Relaxed structures from a DFT study of a Ga dangling bond (backed by two As and one O) near the interface of Al2O3 on Ga-terminated GaAs(001)

They can include metastable forms and reference structures, such as a clean host or a free molecule. Learned potentials proposed many of the starting structures, and made any amorphous part.

A reaction's end (Al56As48FGa56H3O95), relaxed in HSE06:
259
Lattice="11.3358 0 0 0 11.3358 0 -0.0466 0.1965 31.2178" pbc="T T T"
Ga 8.166 2.755 0.25
Ga 8.674 8.705 0.151
Ga 2.573 8.827 0.226
O 1.722 4.084 0.252
Ga 5.806 5.512 0.312
Ga 0.142 11.259 0.311
Ga 5.269 0.478 0.486
Ga 2.863 2.91 0.979
As 9.821 4.3 1.378
As 1.26 7.157 1.468
As 7.076 7.274 1.482
As 4.108 10.058 1.702
As 9.904 10.061 1.737
As 1.343 1.336 1.921
As 6.971 1.471 1.871
As 4.378 4.452 1.946
Ga 8.472 5.75 2.907
Ga 11.229 2.978 2.98
Ga 2.702 5.853 3.024
Ga 11.306 8.539 3.048
Ga 5.621 8.612 2.993
Ga 8.46 0.053 3.187
Ga 5.71 2.979 3.324
Ga 2.799 11.352 3.296
As 1.343 4.356 4.441
As 9.862 7.129 4.442
As 9.861 1.57 4.499
As 4.177 7.232 4.453
As 7.013 9.964 4.523
As 4.219 1.515 4.609
As 7.151 4.443 4.562
As 1.336 9.926 4.581
Ga 11.277 0.109 5.901
Ga 2.753 2.956 5.927
Ga 5.609 5.814 5.883
Ga 11.288 5.757 5.895
Ga 8.461 8.544 5.9
Ga 5.645 0.084 5.975
Ga 8.493 2.961 5.965
Ga 2.805 8.582 5.969
As 1.359 1.507 7.346
As 4.212 4.374 7.31
As 1.371 7.161 7.349
As 9.872 10.005 7.308
As 7.065 1.53 7.357
As 9.904 4.358 7.371
As 7.028 7.179 7.353
As 4.213 10.01 7.375
Ga 8.486 0.092 8.742
Ga 5.621 2.952 8.743
Ga 11.302 8.614 8.75
Ga 2.789 0.094 8.77
Ga 11.29 2.919 8.776
Ga 2.809 5.769 8.753
Ga 8.454 5.757 8.763
Ga 5.636 8.606 8.784
As 1.393 4.342 10.143
As 4.224 1.516 10.159
As 9.88 1.489 10.199
As 7.043 4.342 10.198
As 4.206 7.195 10.192
As 9.869 7.198 10.158
As 1.383 10.012 10.21
As 7.077 10.031 10.167
Ga -0.014 5.782 11.527
Ga 5.671 0.115 11.569
Ga 11.315 0.105 11.639
Ga 2.778 2.915 11.55
Ga 8.433 2.88 11.613
Ga 5.64 5.797 11.6
Ga 8.477 8.618 11.596
Ga 2.799 8.592 11.651
As 4.182 4.343 12.93
As 9.93 4.325 12.909
As 1.414 1.538 13.039
As 1.357 7.135 13.033
As 7.026 7.259 13.027
As 9.912 9.986 13.045
As 4.277 10.057 12.995
As 7.024 1.48 13.096
Ga 8.532 5.773 14.237
Ga 2.919 0.16 14.421
Ga 5.474 2.926 14.399
Ga 0.001 3.011 14.421
Ga 2.805 5.689 14.409
Ga 0.005 8.59 14.491
Ga 5.599 8.672 14.529
Ga 8.472 11.341 14.48
As 7.044 4.395 15.57
As 9.939 1.51 15.766
As 9.872 7.061 15.823
As 3.971 7.288 15.813
As 1.611 9.967 15.778
As 4.129 1.618 15.985
As 1.399 4.34 15.964
As 7.115 9.998 16.061
Ga 5.855 6.173 16.676
Ga 8.316 2.863 16.93
Ga 0.255 0.195 16.978
Ga 5.839 0.405 17.283
Ga 0.18 5.991 17.345
Ga 8.294 8.138 17.331
Ga 2.384 2.701 17.617
H 5.165 4.511 17.837
Ga 2.622 8.67 17.762
O 7.152 1.696 17.86
O 6.724 7.255 17.894
O 0.918 7.702 17.919
H 4.577 4.974 17.974
O 1.306 1.228 18.199
O 11.185 10.42 18.427
O 8.697 3.751 18.455
O 4.298 8.4 18.615
O 4.811 11.151 18.707
F 4.793 2.374 18.836
Al 11.125 8.723 18.833
O 11.243 5.086 18.925
O 9.45 8.062 18.854
O 2.741 3.856 19.044
O 2.324 9.99 19.237
Al 7.492 2.417 19.521
Al 5.838 7.651 19.531
Al 1.108 11.292 19.583
Al 9.992 3.894 19.703
Al 4.07 9.75 19.801
Al 5.082 0.923 20.055
Al 4.304 3.694 20.135
O 6.37 3.78 20.119
Al 1.358 4.751 20.13
O 5.003 6.164 20.183
O 6.814 0.801 20.316
O 9.107 2.301 20.282
O 1.9 6.578 20.295
O 7.381 6.933 20.341
O 0.308 3.174 20.374
O 6.052 9.306 20.421
Al 8.89 7.724 20.581
O -0.024 8.605 20.605
Al 7.161 5.24 20.798
O 10.87 11.283 20.773
O 9.008 4.924 20.873
O 1.828 0.866 21.036
Al 3.518 6.661 21.008
O 4.326 2.19 21.111
O 8.707 9.403 21.099
O 3.811 8.441 21.17
Al 7.265 10.544 21.186
O 4.253 10.998 21.178
Al 9.712 1.136 21.346
O 3.15 4.642 21.268
Al 0.598 7.08 21.417
O 0.283 5.313 21.64
Al 10.373 9.81 21.603
Al 0.878 2.21 21.688
Al 3.335 1.039 21.947
O 9.87 7.164 22.056
O 8.517 0.269 22.205
Al 4.982 9.269 22.265
Al 9.962 5.284 22.386
O 6.742 5.234 22.532
O 10.735 1.842 22.622
O 6.437 10.33 22.839
O 2.118 2.739 22.854
O 3.553 6.531 22.903
Al 3.002 4.442 23.027
O 1.047 7.686 23.027
O 6.016 7.88 23.046
O 6.667 2.111 23.291
O 8.999 3.866 23.319
Al 5.38 6.188 23.339
O 10.738 9.692 23.333
Al 7.204 3.808 23.503
O 3.964 0.773 23.561
O 4.639 4.362 23.645
O 3.687 9.379 23.639
Al 7.638 0.361 23.753
Al 10.639 7.629 23.826
Al 2.653 7.873 23.781
Al 9.818 2.468 24.002
O 10.618 5.834 24.017
Al 7.112 8.876 24.083
O 1.467 0.684 24.293
Al 5.322 1.617 24.285
Al 0.358 10.671 24.491
Al 3.059 10.853 24.546
Al 1.517 2.572 24.624
O 2.033 4.441 24.557
O 8.228 10.195 24.552
O 8.759 7.819 24.688
O 8.749 1.394 24.843
O 11.14 3.093 24.958
O 5.289 6.286 25.092
O 1.727 9.711 25.08
O 6.407 0.494 25.225
O 6.811 4.217 25.162
Al 5.005 4.452 25.424
Al 10.865 4.813 25.387
O 4.671 2.639 25.534
O 2.313 7.18 25.468
Al 9.456 9.386 25.499
O 11.002 8.166 25.576
O 6.107 8.958 25.633
O 10.573 10.78 25.829
Al 2.242 5.457 26.007
O 3.972 11.372 26.014
Al 1.317 8.448 26.244
O 9.392 5.136 26.33
Al 5.853 7.334 26.349
Al 7.78 1.158 26.416
O 2.018 2.299 26.385
Al 5.648 10.52 26.391
Al 8.963 7.102 26.496
Al 3.695 1.726 26.62
Al 7.606 4.576 26.708
O 3.745 4.867 26.655
O 0.621 5.237 26.727
O 7.342 6.507 26.822
O 7.92 2.786 27.04
O 8.868 8.912 27.101
O 4.608 7.232 27.59
Al 10.523 11.081 27.556
O 6.673 11.503 27.622
O 9.065 0.686 27.808
Al 0.854 2.291 27.78
O 6.047 4.532 27.792
O 2.086 8.998 27.768
O 4.854 9.824 27.88
O 0.686 0.548 28.022
O 10.673 3.162 27.991
O 9.947 6.917 27.991
Al 10.406 5.175 28.082
O 4.349 1.69 28.234
Al 4.507 5.536 28.261
Al 9.012 2.66 28.423
Al 3.749 8.537 28.402
O 11.007 9.693 28.506
O 8.628 4.518 28.738
Al 9.657 8.544 28.755
Al 4.838 11.323 28.767
Al 1.422 10.349 28.907
O 1.85 2.824 29.13
O 3.057 5.348 29.145
Al 7.696 11.464 29.213
Al 6.955 4.869 29.275
O 3.023 11.288 29.279
Al 3.131 1.711 29.537
O 0.107 5.347 29.571
O 5.698 6.045 29.724
O 8.426 9.851 29.715
Al 1.714 4.565 29.794
O 8.296 1.857 29.878
O 3.517 8.465 30.078
O 6.013 11.463 30.086
H 10.779 0.977 30.405
O 9.786 7.727 30.462
O 1.18 10.15 30.696
O 6.915 4.239 30.913
O 3.928 1.963 31.063
Ga 10.863 6.262 31.121

A reaction's end (Al56As48FGa56HO95), relaxed in HSE06:
257
Lattice="11.3358 0 0 0 11.3358 0 -0.0466 0.1965 31.2178" pbc="T T T"
Ga 8.669 8.697 0.148
O 1.728 4.078 0.234
Ga 2.571 8.824 0.221
Ga 8.162 2.744 0.253
Ga 5.801 5.502 0.318
Ga 0.136 11.255 0.313
Ga 5.26 0.47 0.478
Ga 2.858 2.901 0.971
As 9.814 4.291 1.381
As 1.257 7.151 1.467
As 7.068 7.265 1.484
As 4.1 10.051 1.703
As 9.895 10.053 1.737
As 1.336 1.332 1.922
As 6.959 1.458 1.87
As 4.368 4.44 1.949
Ga 8.458 5.736 2.914
Ga 11.214 2.963 2.991
Ga 2.689 5.839 3.031
Ga 5.607 8.598 3
Ga 11.291 8.526 3.05
Ga 8.444 0.037 3.192
Ga 5.694 2.961 3.329
Ga 2.783 11.339 3.3
As 9.845 7.116 4.448
As 9.841 1.554 4.507
As 1.324 4.343 4.45
As 4.159 7.218 4.462
As 6.994 9.95 4.531
As 4.2 1.5 4.617
As 7.131 4.427 4.569
As 1.317 9.913 4.586
Ga 11.251 0.088 5.914
Ga 2.728 2.937 5.94
Ga 11.262 5.739 5.907
Ga 5.583 5.791 5.897
Ga 8.437 8.524 5.912
Ga 5.619 0.064 5.987
Ga 8.466 2.94 5.977
Ga 2.778 8.563 5.98
As 4.181 4.353 7.329
As 9.843 9.984 7.323
As 1.331 1.488 7.359
As 7.035 1.51 7.371
As 9.875 4.339 7.383
As 1.341 7.143 7.362
As 7 7.157 7.365
As 4.184 9.992 7.387
Ga 2.755 0.07 8.788
Ga 8.45 0.067 8.76
Ga 5.581 2.921 8.767
Ga 11.256 2.897 8.791
Ga 2.774 5.749 8.772
Ga 8.418 5.73 8.781
Ga 5.6 8.58 8.798
Ga 11.266 8.588 8.771
As 4.183 1.484 10.191
As 9.844 1.466 10.214
As 1.355 4.32 10.161
As 6.999 4.318 10.215
As 4.166 7.177 10.213
As 9.829 7.17 10.181
As 1.347 9.988 10.229
As 7.037 10.004 10.183
Ga 8.383 2.846 11.629
Ga 2.736 2.894 11.576
Ga 5.595 5.773 11.622
Ga 11.279 5.752 11.554
Ga 8.423 8.585 11.618
Ga 5.621 11.399 11.603
Ga 11.275 0.079 11.656
Ga 2.759 8.573 11.684
As 9.867 4.301 12.925
As 4.135 4.326 12.956
As 6.973 1.44 13.111
As 1.365 1.515 13.061
As 1.316 7.107 13.059
As 6.966 7.235 13.059
As 4.238 10.01 13.059
As 9.867 9.956 13.055
Ga 8.468 5.748 14.261
Ga 5.449 2.913 14.414
Ga 11.25 2.967 14.433
Ga 2.876 0.149 14.454
Ga 2.754 5.665 14.452
Ga 11.295 8.571 14.507
Ga 8.415 11.288 14.493
Ga 5.523 8.581 14.619
As 6.983 4.387 15.592
As 9.855 1.463 15.793
As 9.818 7.036 15.834
As 1.573 9.945 15.789
As 3.952 7.157 15.935
As 4.086 1.64 16.015
As 1.316 4.303 15.953
As 7.067 9.94 16.092
Ga 8.23 2.855 16.925
Ga 0.207 0.173 16.979
Ga 5.666 5.849 16.992
Ga 5.813 0.403 17.229
Ga 0.145 5.978 17.339
Ga 8.202 8.026 17.359
Ga 2.309 2.732 17.626
Ga 2.619 8.605 17.733
O 6.997 1.766 17.916
O 0.883 7.686 17.91
O 6.66 7.132 17.963
O 1.256 1.226 18.186
F 4.992 4.45 18.158
O 11.156 10.404 18.438
O 8.718 3.686 18.461
O 4.314 8.42 18.631
O 4.802 11.216 18.686
Al 11.087 8.703 18.822
O 11.23 5.097 18.935
O 9.411 8.017 18.867
O 2.68 3.889 19.023
O 2.316 9.988 19.222
Al 7.546 2.442 19.538
Al 5.811 7.627 19.559
Al 1.107 11.293 19.563
Al 10.022 3.878 19.696
Al 4.029 9.763 19.792
Al 4.393 4.095 19.927
Al 5.218 0.797 20.088
Al 1.366 4.758 20.119
O 6.457 3.772 20.163
O 4.925 6.099 20.176
O 6.924 0.752 20.331
O 9.137 2.308 20.326
O 1.884 6.612 20.281
O 0.308 3.18 20.368
O 7.35 6.913 20.407
O 6.078 9.311 20.446
O 4.345 2.248 20.602
Al 8.884 7.694 20.597
O -0.027 8.601 20.592
Al 7.263 5.203 20.839
O 10.903 11.282 20.783
O 9.07 4.931 20.875
O 1.858 0.899 20.988
Al 3.476 6.683 21.032
O 8.738 9.374 21.12
O 3.141 4.687 21.244
O 3.845 8.447 21.155
Al 7.334 10.51 21.214
O 4.285 11.037 21.17
Al 9.748 1.13 21.364
Al 0.588 7.083 21.412
Al 10.402 9.805 21.601
Al 0.899 2.216 21.664
O 0.328 5.307 21.661
Al 3.401 1.226 21.784
O 9.9 7.149 22.06
O 8.578 0.244 22.234
Al 5.033 9.275 22.242
Al 10.013 5.275 22.401
O 10.779 1.843 22.63
O 6.789 5.241 22.553
O 2.185 2.756 22.785
O 6.477 10.336 22.848
O 3.565 6.564 22.909
Al 3.019 4.489 22.997
O 1.066 7.702 23.013
O 6.048 7.886 23.042
O 6.692 2.122 23.272
O 9.036 3.867 23.324
Al 5.407 6.198 23.333
O 10.757 9.698 23.332
O 3.997 0.88 23.431
Al 7.24 3.81 23.514
O 4.657 4.388 23.616
O 3.733 9.419 23.588
Al 7.67 0.361 23.761
Al 10.668 7.636 23.827
Al 2.666 7.929 23.778
Al 9.852 2.467 24.004
O 10.651 5.841 24.029
Al 7.143 8.877 24.092
O 1.503 0.702 24.259
Al 5.343 1.63 24.269
Al 3.091 10.916 24.428
O 2.061 4.443 24.531
Al 0.392 10.683 24.471
Al 1.558 2.588 24.591
O 8.252 10.202 24.575
O 8.787 7.824 24.687
O 8.774 1.405 24.845
O 11.177 3.099 24.947
O 1.778 9.711 25.006
O 5.311 6.296 25.084
O 6.431 0.51 25.21
O 6.826 4.22 25.164
Al 5.017 4.466 25.405
Al 10.877 4.812 25.394
O 4.683 2.659 25.509
O 2.337 7.196 25.454
Al 9.496 9.393 25.497
O 11.036 8.188 25.565
O 6.122 8.965 25.626
O 10.62 10.789 25.823
O 4 11.409 25.911
Al 2.257 5.469 25.986
Al 1.351 8.479 26.213
O 9.403 5.137 26.33
Al 5.865 7.343 26.345
Al 7.797 1.16 26.416
O 2.033 2.306 26.359
Al 5.653 10.536 26.361
Al 8.972 7.11 26.496
Al 3.708 1.736 26.587
O 3.76 4.882 26.638
Al 7.614 4.579 26.715
O 0.644 5.237 26.717
O 7.352 6.515 26.82
O 7.927 2.787 27.041
O 8.894 8.92 27.095
O 4.621 7.246 27.587
Al 10.541 11.091 27.552
O 6.683 11.501 27.608
O 2.091 9.027 27.741
O 9.077 0.687 27.798
Al 0.867 2.305 27.756
O 6.053 4.539 27.791
O 4.828 9.852 27.833
O 0.7 0.563 28.015
O 10.679 3.168 27.98
O 9.959 6.922 27.985
Al 10.409 5.179 28.083
O 4.351 1.683 28.204
Al 4.514 5.548 28.254
Al 9.02 2.661 28.423
Al 3.747 8.553 28.379
O 11.016 9.709 28.512
O 8.63 4.521 28.735
Al 9.671 8.551 28.756
Al 4.84 11.326 28.756
Al 1.43 10.361 28.908
O 1.865 2.84 29.102
O 3.055 5.367 29.126
Al 7.699 11.46 29.207
Al 6.955 4.867 29.279
O 3.028 11.296 29.274
Al 3.136 1.719 29.517
O 0.108 5.348 29.568
O 5.696 6.041 29.728
O 8.427 9.847 29.709
Al 1.721 4.574 29.78
O 8.298 1.853 29.872
O 3.507 8.488 30.054
O 6.012 11.458 30.075
H 10.776 0.972 30.403
O 9.787 7.724 30.459
O 1.184 10.155 30.695
O 6.912 4.229 30.912
O 3.929 1.964 31.046
Ga 10.862 6.256 31.124
